Relaxed structures from a DFT study of C at the asymmetric 52.2° grain boundary (3 -4 0)/(2 -11 10) (Σ75) in CsCl-type NiAl

They can include metastable forms and reference structures, such as a clean host or a free molecule. Learned potentials proposed many of the starting structures, and made any amorphous part.

A form of the boundary (Al155C8Ni155), relaxed in r2SCAN:
318
Lattice="8.5913 0 0.0047 -2.8638 14.3188 -0.0076 0.6359 -5.6386 30.5215" pbc="T T T"
Al 0 0 0
Al 2.842 0.005 0.006
Ni 4.315 12.291 0.148
Ni -1.438 12.295 0.16
Ni 1.429 12.311 0.173
Al -0.004 10.303 0.47
Al 2.877 10.312 0.475
Al 5.735 10.3 0.486
Ni 4.287 8.302 0.831
Ni -1.403 8.274 0.851
Ni 1.415 8.295 0.863
Al 2.861 6.299 1.14
Al -0.008 6.287 1.152
Al 5.718 6.301 1.156
Ni 1.424 4.296 1.497
Ni 4.285 4.294 1.477
Ni 7.154 4.299 1.506
Al -0.009 2.303 1.861
Al 2.876 2.294 1.861
Al 5.719 2.294 1.855
Ni 4.307 0.281 2.032
Ni 1.429 0.327 2.111
Ni 7.169 0.311 2.088
Al -0.016 12.629 2.199
Al 2.881 12.608 2.184
Al 5.754 12.61 2.204
Ni -1.404 10.558 2.432
Ni 1.432 10.627 2.399
Ni 4.295 10.584 2.463
Al 2.84 8.613 2.814
Al 5.736 8.584 2.78
Al 0.05 8.579 2.902
Ni 1.421 6.539 3.129
Ni 4.24 6.631 3.128
Ni 7.17 6.561 3.147
Al 5.655 4.596 3.44
Al 0.001 4.555 3.508
Al 2.894 4.575 3.453
Ni 1.43 2.6 3.927
Ni 7.117 2.598 3.925
Ni 4.344 2.608 3.998
Al 2.916 0.621 4.12
Al 5.751 0.606 4.138
Al -0.028 0.622 4.155
Ni 1.468 12.908 4.192
Ni 4.292 12.853 4.164
Ni -1.399 12.982 4.281
Al 2.803 10.797 4.424
Al 5.777 10.901 4.402
Al 0.015 10.963 4.367
Ni -1.481 8.858 4.763
Ni 4.383 8.88 4.79
Al 5.685 6.892 5.078
Al 2.768 7.065 5.059
Al -0.117 6.714 5.204
Ni 6.962 4.82 5.328
Ni 1.612 4.902 5.388
Ni 4.228 4.929 5.617
Al 2.878 2.874 5.907
Al -0.042 3.012 5.97
Al 0.504 9.057 6.036
Al 5.749 2.89 6.136
Ni 1.435 0.893 6.19
Ni 4.278 11.103 6.249
Al 2.94 13.135 6.164
Al 5.684 13.126 6.202
Al 2.969 -1.125 6.292
Ni 4.416 0.886 6.257
Ni 7.215 0.923 6.348
Ni -1.355 11.219 6.317
Ni 1.473 11.127 6.368
C 2.816 5.619 6.823
Al 5.781 9.144 6.791
Al 2.974 9.201 6.924
Ni -0.046 5.191 7.216
Ni 4.105 7.049 7.157
Ni 1.533 7.215 7.155
Al 5.992 5.455 7.355
Ni -0.908 7.718 7.454
C 2.169 2.036 7.653
C 1.789 5.199 7.692
C 5.817 7.486 8.042
Al -0.491 10.131 8.18
Ni 5.563 10.982 8.276
Al 3.089 11.478 8.294
Al 1.292 -1.537 8.448
Ni 7.422 -0.84 8.365
Ni 2.744 0.364 8.36
Al 0.26 1.223 8.415
Ni 0.756 12.214 8.447
Al 5.073 -0.143 8.484
Ni 6.415 1.838 8.662
Al 4.033 2.495 8.655
Ni 1.529 3.53 8.706
Al -0.839 3.829 8.972
Al 3.293 5.216 9.188
Ni 5.475 4.355 9.357
Ni 0.905 5.906 9.37
Al 7.111 6.477 9.476
Al 2.349 7.935 9.464
Ni 4.707 7.088 9.598
Al 6.083 9.102 9.709
Ni -0.044 8.449 9.837
Ni 3.74 9.889 9.972
Al 1.318 10.523 10.102
Ni -1.135 11.159 10.237
Al 5.058 11.954 10.32
Ni 5.527 -1.706 10.374
Al 3.119 -1.05 10.466
Ni 0.719 -0.307 10.451
Al 6.955 0.281 10.554
Ni 4.552 0.954 10.613
Al 2.189 1.605 10.655
Ni -0.149 2.252 10.73
Al 6.056 2.823 11.008
Ni 3.656 3.53 11.004
Al 1.286 4.24 11.117
Ni -1.102 4.846 11.237
Ni 2.763 6.255 11.328
Al 5.121 5.538 11.409
Al 0.375 6.858 11.572
Ni 6.567 7.553 11.609
Al 4.187 8.226 11.716
Ni 1.815 8.873 11.788
Al -0.596 9.542 11.948
Ni 5.604 10.231 12
Al 3.188 10.931 12.136
Ni 0.761 11.615 12.24
Al 1.24 -2.01 12.327
Ni 7.427 -1.33 12.428
Al 5.05 -0.682 12.521
Ni 2.669 0.002 12.591
Al 0.301 0.652 12.667
Ni 6.522 1.287 12.817
Al 4.134 1.957 12.87
Ni 1.781 2.627 12.915
Al -0.612 3.266 13.045
Ni 5.59 3.932 13.194
Al 3.196 4.622 13.224
Ni 0.81 5.251 13.352
Al 7.031 5.941 13.446
Ni 4.653 6.613 13.548
Al 2.267 7.261 13.611
Ni -0.116 7.938 13.732
Al 6.077 8.614 13.82
Ni 3.683 9.277 13.898
Al 1.296 9.956 14.003
Ni -1.112 10.642 14.11
Al 5.09 11.302 14.203
Ni 5.555 -2.343 14.318
Al 3.166 -1.654 14.417
Ni 0.767 -0.999 14.511
Al 6.981 -0.336 14.62
Ni 4.597 0.348 14.716
Al 2.214 1.012 14.785
Ni -0.175 1.665 14.877
Al 6.041 2.34 14.994
Ni 3.665 3.015 15.07
Al 1.282 3.654 15.148
Ni -1.106 4.334 15.259
Al 5.098 5.013 15.37
Ni 2.715 5.652 15.448
Al 0.339 6.328 15.525
Ni 6.555 7.002 15.642
Al 4.166 7.655 15.734
Ni 1.782 8.319 15.803
Al -0.601 9.003 15.898
Ni 5.613 9.666 16.008
Al 3.214 10.321 16.102
Ni 0.825 11.01 16.201
Al 1.29 -2.634 16.316
Ni 7.492 -1.975 16.409
Al 5.084 -1.289 16.516
Ni 2.697 -0.61 16.621
Al 0.303 0.054 16.699
Ni 6.496 0.729 16.787
Al 4.113 1.406 16.907
Ni 1.727 2.054 16.971
Al -0.651 2.726 17.073
Ni 5.57 3.416 17.167
Al 3.184 4.045 17.294
Ni 0.79 4.735 17.325
Al 6.992 5.401 17.474
Ni 4.599 6.04 17.604
Al 2.246 6.71 17.649
Ni -0.142 7.38 17.702
Al 6.079 8.015 17.851
Ni 3.71 8.665 17.928
Al 1.33 9.349 17.998
Ni -1.047 9.997 18.091
Al 5.14 10.677 18.192
Ni 5.619 -2.948 18.278
Al 3.192 -2.264 18.382
Ni 0.776 -1.564 18.519
Al 6.976 -0.874 18.57
Ni 4.565 -0.205 18.731
Al 2.193 0.441 18.802
Ni -0.187 1.114 18.91
Al 6.005 1.809 18.947
Al 1.259 3.13 19.109
Ni 3.617 2.412 19.191
Ni 7.482 3.821 19.281
Al 5.094 4.427 19.402
Ni 2.724 5.137 19.515
Al 0.324 5.845 19.511
Ni 6.529 6.416 19.788
Al 4.191 7.062 19.864
Ni 1.828 7.714 19.906
Al -0.575 8.386 19.965
Ni 5.661 8.974 20.068
Al 3.261 9.717 20.053
Ni 0.853 10.373 20.145
Al 1.322 -3.287 20.199
Ni 7.515 -2.492 20.282
Al 5.062 -1.855 20.417
Ni 2.64 -1.221 20.546
Ni 6.424 0.218 20.682
Al 0.297 -0.435 20.81
Ni 1.673 1.579 20.92
Al -0.732 2.19 21.043
Al 4.031 0.732 21.055
Ni 5.475 2.761 21.149
Ni 0.905 4.312 21.162
Al 3.087 3.451 21.33
Al 7.219 4.839 21.547
Ni 4.851 5.137 21.813
Al 2.347 6.172 21.863
Ni -0.035 6.829 21.857
Al 1.307 8.81 22.034
Ni 5.624 -3.547 22.072
Al 6.12 7.444 22.104
Al 5.088 10.204 22.07
Al 3.291 -2.811 22.225
Ni 0.817 -2.314 22.243
Ni 3.635 8.303 22.159
Ni -1.042 9.507 22.154
Al 6.871 -1.464 22.339
C 0.562 1.182 22.477
C 4.59 3.468 22.826
C 4.211 6.631 22.866
Ni 7.288 0.95 23.065
Al 0.388 3.212 23.164
Ni 6.426 3.477 23.303
Ni 4.847 1.452 23.363
Ni 2.275 1.618 23.362
Al 3.406 -0.534 23.595
Al 0.599 -0.477 23.728
C 3.564 3.048 23.695
Ni 7.735 -2.551 24.202
Ni 4.907 -2.46 24.15
Ni -0.835 7.744 24.171
Al 3.411 9.792 24.226
Al 0.696 -4.459 24.317
Ni 2.102 -2.436 24.27
Ni 1.964 7.781 24.262
Ni 4.945 7.774 24.328
Al 3.44 -4.468 24.355
Al 0.631 5.777 24.383
Al 5.876 -0.39 24.483
Al 6.421 5.655 24.549
Al 3.502 5.794 24.612
Ni 2.152 3.739 24.902
Ni 4.768 3.765 25.131
Ni -0.582 3.847 25.191
Al 6.497 1.954 25.314
Al 0.695 1.775 25.441
Al 3.612 1.602 25.46
Ni 1.997 -0.213 25.729
Ni 7.861 -0.191 25.755
Al 0.603 -2.234 26.117
Al 3.577 -2.13 26.095
Ni 7.779 -4.315 26.237
Al 6.365 -2.296 26.152
Ni 4.912 -4.241 26.326
Ni 2.088 -4.185 26.355
Al 3.464 8.047 26.398
Al 6.408 8.045 26.364
Al 0.629 8.061 26.38
Ni 2.036 6.06 26.521
Ni -0.737 6.069 26.593
Ni 4.95 6.067 26.592
Al 6.379 4.112 27.011
Al 0.724 4.071 27.079
Al 3.486 4.092 27.065
Ni 2.139 2.036 27.391
Ni -0.79 2.106 27.371
Ni 4.959 2.128 27.39
Al 6.33 0.088 27.616
Al 0.644 0.083 27.739
Al 3.54 0.055 27.705
Ni 4.948 -1.96 28.12
Ni 2.085 -1.916 28.056
Ni 7.784 -1.89 28.087
Al 6.395 -3.962 28.32
Al 0.626 -3.943 28.315
Al 3.499 -3.941 28.335
Ni 4.951 8.34 28.408
Ni -0.789 8.356 28.43
Ni 2.073 8.386 28.486
Al 0.661 6.373 28.664
Al 3.504 6.373 28.658
Al 6.389 6.364 28.657
Ni -0.774 4.368 29.013
Ni 2.095 4.373 29.042
Ni 4.956 4.371 29.021
Al 0.662 2.366 29.363
Al 3.519 2.368 29.379
Al 6.387 2.381 29.367
Ni 2.093 0.366 29.687
Ni 4.965 0.372 29.656
Ni 7.783 0.393 29.667
Al 0.644 -1.633 30.032
Al 3.503 -1.645 30.043
Al 6.384 -1.636 30.049
Ni 4.951 -3.644 30.346
Ni 2.064 -3.624 30.371
Ni 7.818 -3.628 30.359
Al 3.538 8.662 30.512

A form of the boundary (Al155C8Ni155), relaxed in r2SCAN:
318
Lattice="8.5913 0 -0.0001 -2.8638 14.3188 -0.0104 0.5511 -6.2528 30.5282" pbc="T T T"
Al 0 0 0
Al 2.862 0.004 0
Al 2.865 14.293 -0.004
Ni -1.438 12.324 0.228
Ni 1.434 12.319 0.222
Ni 4.31 12.309 0.232
Al -0.01 10.315 0.521
Al 2.875 10.312 0.532
Al 5.741 10.307 0.528
Ni 1.42 8.318 0.845
Ni -1.425 8.294 0.862
Ni 4.307 8.303 0.852
Al -0.007 6.295 1.145
Al 2.857 6.306 1.141
Al 5.732 6.298 1.151
Ni 4.29 4.288 1.435
Ni 1.412 4.29 1.454
Ni 7.166 4.284 1.461
Al -0.011 2.284 1.794
Al 2.861 2.282 1.77
Al 5.731 2.276 1.771
Ni 1.429 0.298 2.059
Ni 4.3 0.278 2.066
Ni 7.158 0.284 2.071
Al -0.007 12.607 2.244
Al 2.865 12.596 2.235
Al 5.747 12.609 2.255
Ni -1.418 10.587 2.509
Ni 1.407 10.59 2.487
Ni 4.33 10.582 2.499
Al 2.854 8.601 2.828
Al -0.008 8.588 2.86
Al 5.756 8.586 2.861
Ni 1.406 6.595 3.133
Ni 4.295 6.6 3.144
Ni 7.167 6.558 3.159
Al 2.862 4.587 3.402
Al 5.691 4.581 3.415
Al 0.006 4.56 3.483
Ni 1.444 2.565 3.798
Ni 4.312 2.598 3.762
Ni 7.106 2.576 3.823
Al -0.01 0.591 4.117
Al 2.883 0.575 4.104
Al 5.705 0.589 4.143
Ni 1.419 12.865 4.233
Ni 4.3 12.881 4.216
Ni -1.394 12.91 4.293
Al 2.876 10.846 4.416
Al -0.01 10.873 4.514
Al 5.782 10.869 4.485
Ni -1.375 8.882 4.948
Ni 1.382 8.87 4.894
Ni 4.321 8.862 4.85
Al 2.826 6.945 5.034
Al -0.015 6.87 5.122
Al 5.746 6.911 5.131
Ni 7.02 4.85 5.37
Ni 1.567 4.803 5.459
Ni 4.256 4.925 5.482
Al 2.939 2.847 5.714
Al -0.075 2.831 5.797
Al 5.726 2.838 5.929
Al 5.759 -1.201 6.193
Al 8.564 -1.176 6.215
Al 2.927 -1.215 6.338
Ni 7.126 0.825 6.273
Ni 1.433 0.896 6.268
Ni 1.533 11.084 6.314
Ni 4.294 11.133 6.312
Ni -1.432 11.13 6.508
Ni 4.329 0.928 6.575
C 2.869 5.633 6.748
Al 5.743 9.075 6.845
Al 2.884 9.145 6.856
Ni 4.037 7.082 7.143
Al -0.136 5.148 7.201
Ni 1.434 7.156 7.165
Ni -1.129 7.289 7.283
Al 0.12 9.379 7.32
C 2.719 1.792 7.432
Al 5.673 5.277 7.392
C 1.985 5.053 7.645
Ni 1.39 3.206 7.724
C 5.709 7.386 8.067
Al 2.974 11.292 8.309
Ni 7.295 -1.069 8.351
Al 0.16 0.924 8.436
Ni 5.389 10.78 8.362
Ni 0.529 11.806 8.389
Ni 2.606 0.188 8.462
Al -1.7 12.558 8.482
Al 4.911 -0.474 8.585
Ni 6.377 1.486 8.721
Al 4.104 2.237 8.835
Al -0.739 3.423 9.092
Al 3.274 4.806 9.273
Ni 0.927 5.517 9.284
Ni 5.541 4.093 9.372
Al 2.366 7.649 9.431
Al 7.079 6.147 9.457
Ni 4.677 6.754 9.577
Ni -0.056 8.147 9.61
Al 6.049 8.84 9.634
Ni 3.661 9.674 9.996
Al 1.197 10.195 10.012
Ni -1.221 10.85 10.15
Ni 5.416 -2.024 10.413
Al 4.98 11.719 10.379
Al 3.039 -1.38 10.456
Ni 0.676 -0.562 10.473
Al 6.889 -0.041 10.599
Ni 4.51 0.612 10.71
Al 2.166 1.301 10.727
Ni -0.202 1.898 10.898
Al 6.03 2.512 11.037
Ni 3.672 3.213 11.102
Al 1.279 3.904 11.113
Ni -1.097 4.529 11.243
Ni 2.722 5.949 11.308
Al 5.103 5.237 11.424
Al 0.345 6.576 11.473
Ni 6.538 7.255 11.555
Al 4.148 7.93 11.681
Ni 1.772 8.583 11.725
Al -0.643 9.223 11.842
Ni 5.563 9.927 11.967
Al 3.122 10.627 12.154
Ni 0.696 11.283 12.208
Al 1.189 -2.329 12.307
Ni 7.37 -1.646 12.503
Al 4.996 -1.011 12.565
Ni 2.624 -0.331 12.61
Al 0.258 0.316 12.73
Ni 6.483 0.968 12.853
Al 4.088 1.623 12.93
Ni 1.727 2.315 12.944
Al -0.669 2.963 13.088
Ni 5.507 3.611 13.205
Al 3.142 4.323 13.245
Ni 0.755 4.96 13.313
Al 6.983 5.633 13.422
Ni 4.598 6.31 13.55
Al 2.216 6.966 13.572
Ni -0.167 7.635 13.663
Al 6.032 8.305 13.78
Ni 3.649 8.972 13.893
Al 1.246 9.641 13.968
Ni -1.159 10.322 14.055
Al 5.043 10.991 14.215
Ni 5.504 -2.657 14.356
Al 3.114 -1.975 14.416
Ni 0.718 -1.314 14.536
Al 6.93 -0.646 14.678
Ni 4.556 0.028 14.752
Al 2.166 0.691 14.808
Ni -0.224 1.357 14.916
Al 5.989 2.022 15.035
Ni 3.609 2.692 15.093
Al 1.229 3.353 15.149
Ni 7.435 4.022 15.262
Al 5.05 4.691 15.375
Ni 2.669 5.352 15.431
Al 0.289 6.022 15.488
Ni 6.502 6.687 15.608
Al 4.112 7.353 15.716
Ni 1.722 8.016 15.772
Al -0.652 8.69 15.846
Ni 5.561 9.358 15.988
Al 3.164 10.019 16.107
Ni 0.774 10.701 16.167
Al 1.235 -2.947 16.309
Ni 7.437 -2.278 16.468
Al 5.032 -1.597 16.555
Ni 2.63 -0.928 16.631
Al 0.246 -0.261 16.744
Ni 6.445 0.409 16.86
Al 4.063 1.078 16.952
Ni 1.68 1.733 16.974
Al -0.705 2.411 17.102
Ni 5.523 3.084 17.211
Al 3.136 3.72 17.279
Ni 0.771 4.432 17.318
Al 6.947 5.08 17.436
Ni 4.552 5.729 17.579
Al 2.19 6.42 17.594
Ni -0.205 7.076 17.67
Al 6.02 7.728 17.794
Ni 3.654 8.375 17.914
Al 1.282 9.055 17.958
Ni -1.092 9.689 18.021
Al 5.089 10.373 18.217
Ni 5.583 -3.239 18.316
Al 3.156 -2.583 18.369
Ni 0.715 -1.884 18.557
Al 6.921 -1.179 18.682
Ni 4.506 -0.539 18.798
Al 2.131 0.114 18.843
Ni -0.259 0.789 18.969
Al 5.933 1.468 19.05
Al 1.175 2.806 19.1
Ni 3.556 2.095 19.216
Ni 7.375 3.514 19.281
Al 4.999 4.14 19.41
Ni 2.606 4.831 19.422
Al 0.248 5.532 19.487
Ni 6.48 6.146 19.625
Al 4.112 6.743 19.797
Ni 1.768 7.431 19.813
Al -0.611 8.085 19.925
Al 1.298 -3.675 20.144
Ni 5.602 8.605 20.05
Al 3.239 9.424 20.067
Ni 0.862 10.068 20.111
Ni 7.499 -2.806 20.374
Al 5.081 -2.151 20.511
Ni 2.617 -1.631 20.528
Al 0.229 -0.796 20.89
Ni 6.334 -0.103 20.914
Ni 1.602 1.29 20.946
Al 3.912 0.395 21.093
Al -0.8 1.896 21.066
Ni 5.352 2.527 21.239
Ni 0.738 3.951 21.152
Al 3.004 3.238 21.251
Al 7.017 4.621 21.432
Al 2.175 5.806 21.689
Ni -0.099 6.558 21.802
Al 1.367 8.518 21.939
Al 7.979 -4.514 22.042
Ni 5.75 -3.763 22.135
Al 6.119 7.12 22.088
Ni 3.672 7.856 22.061
Al 3.304 -3.249 22.215
Ni 0.889 -2.736 22.161
Ni -1.016 9.113 22.173
C 0.569 0.658 22.456
Ni 4.888 4.838 22.8
C 4.293 2.991 22.878
Al 0.605 2.767 23.131
C 3.559 6.252 23.092
Al 6.158 -1.335 23.204
Ni 7.407 0.755 23.241
Al 6.414 2.896 23.323
Ni 4.844 0.888 23.358
Ni 2.241 0.962 23.38
Al 3.394 -1.101 23.667
Al 0.535 -1.031 23.678
C 3.41 2.411 23.776
Ni 1.949 7.116 23.948
Ni 7.71 -3.086 24.015
Ni 1.984 -3.09 24.211
Ni 4.746 -3.04 24.209
Al 3.351 9.259 24.185
Ni 4.845 7.148 24.255
Ni -0.848 7.219 24.251
Al -2.285 9.22 24.309
Al 0.519 9.245 24.33
Al 0.552 5.205 24.595
Al 6.354 5.213 24.726
Al 3.339 5.197 24.809
Ni 2.022 3.119 25.042
Ni 4.711 3.24 25.065
Ni -0.742 3.194 25.153
Al 0.532 1.133 25.393
Al 6.293 1.174 25.402
Al 3.452 1.099 25.49
Ni 4.896 -0.826 25.63
Ni 7.654 -0.838 25.576
Ni 1.957 -0.818 25.673
Al 0.497 -2.825 26.038
Al 6.288 -2.829 26.01
Al 3.402 -2.802 26.108
Ni 7.673 -4.867 26.231
Ni 1.978 -4.837 26.307
Ni 4.859 -4.821 26.291
Al 0.573 7.454 26.38
Al 3.395 7.469 26.419
Al 6.288 7.453 26.407
Ni -0.828 5.468 26.701
Ni 4.834 5.479 26.725
Ni 1.966 5.446 26.762
Al 6.272 3.484 27.04
Al 0.587 3.462 27.109
Al 3.416 3.456 27.122
Ni 1.983 1.444 27.38
Ni 4.872 1.449 27.39
Ni -0.889 1.486 27.364
Al 3.424 -0.557 27.695
Al 0.523 -0.542 27.662
Al 6.286 -0.544 27.664
Ni 1.948 -2.539 28.025
Ni 4.872 -2.547 28.036
Ni 7.697 -2.543 28.015
Al 0.531 -4.565 28.269
Al 3.413 -4.552 28.289
Al 6.285 -4.563 28.279
Ni 4.849 7.746 28.465
Ni -0.88 7.76 28.453
Ni 1.978 7.766 28.457
Al 6.289 5.76 28.73
Al 0.547 5.767 28.753
Al 3.418 5.761 28.754
Ni -0.887 3.76 29.063
Ni 1.988 3.756 29.089
Ni 4.867 3.754 29.069
Al 0.546 1.746 29.373
Al 3.421 1.738 29.383
Al 6.285 1.749 29.379
Ni 1.971 -0.26 29.672
Ni 4.858 -0.274 29.679
Ni 7.704 -0.25 29.661
Al 0.537 -2.264 29.996
Al 3.403 -2.268 29.991
Al 6.288 -2.272 30.003
Ni 1.969 -4.265 30.292
Ni 4.845 -4.276 30.302
Ni 7.716 -4.28 30.296
